Monoclinic Cd2Pb4I11Br from first principles

This crystal was modelled from CaPb2Br6 (R-3m; itself a constructed crystal) by replacing Ca by Sr, then replacing 91.7% of the Br by I in an ordered pattern, then replacing Sr by Cd.

Method
Structure relaxed by rVV10 in our DFT code. Also run on that structure: the hybrid HSE06 (our DFT code) and the hybrid DD-r2SCANH+SOC (our DFT code).

Computing times, on virtual CPUs of a shared AMD EPYC server
Method | k-points | One run
rVV10 (our DFT code) | 4×3×1 | 65 s on 2 CPUs
MGGAC (VASP) | 4×3×1 | not given
r2SCAN+rVV10 (our DFT code) | 4×3×1 | 29 s on 4 CPUs
HSE06 (our DFT code) | 3×2×1 | 83 s on 2 CPUs
DD-r2SCANH+SOC (our DFT code) | 3×2×1 | 3.6 min on 12 CPUs
One run is the wall time to compute the 18-atom cell from scratch, at fixed geometry with those k-points, plus any analysis of its bands, orbitals and charges, which differs between methods. One run of DD-r2SCANH+SOC (our DFT code) leaves out the run for its permittivity.

The formation energy's elemental references include the Br2 molecule and the I2 molecule. DD-r2SCANH is a dielectric-dependent global hybrid on r2SCAN, whose share of exact exchange is 1/ε∞. By the cell's electronic permittivity in r2SCAN, 1/ε∞ is 18.2%. The geometry comes from the rVV10 functional, which tends to make lattice constants too large, by up to about 3%.

Properties
Band gap (eV): rVV10 gives 1.68, HSE06 gives 2.65, DD-r2SCANH+SOC gives 2.63
Formation energy (eV/atom): rVV10 gives −0.968
Volume per atom (Å³): rVV10 gives 39.91
Bulk modulus (GPa): rVV10 gives 18

In rVV10 the gap is nearly direct; the valence edge is mainly I p; the conduction edge is mainly Cd s and I p.

Stability
At 0 K, rVV10 finds no imaginary vibration at the zone centre.

Structure
The crystal is monoclinic (Pm). Its primitive cell in fractional coordinates:
a, b, c = 4.478, 7.712, 20.944 Å; α, β, γ = 96.69°, 90°, 90°
Cd 0 0.997 0.0035
Cd 0.5 0.5033 0.0037
I 0 0.9218 0.7677
I 0.5 0.4212 0.7678
I 0 0.0741 0.2318
I 0.5 0.5832 0.2296
I 0 0.8047 0.4234
I 0.5 0.3106 0.4217
I 0 0.1926 0.5756
I 0.5 0.6921 0.5761
I 0.5 0.1941 0.083
I 0 0.3082 0.9231
I 0.5 0.8065 0.9232
Br 0 0.6904 0.0734
Pb 0.5 0.057 0.6716
Pb 0 0.5567 0.672
Pb 0.5 0.9429 0.3283
Pb 0 0.4435 0.3246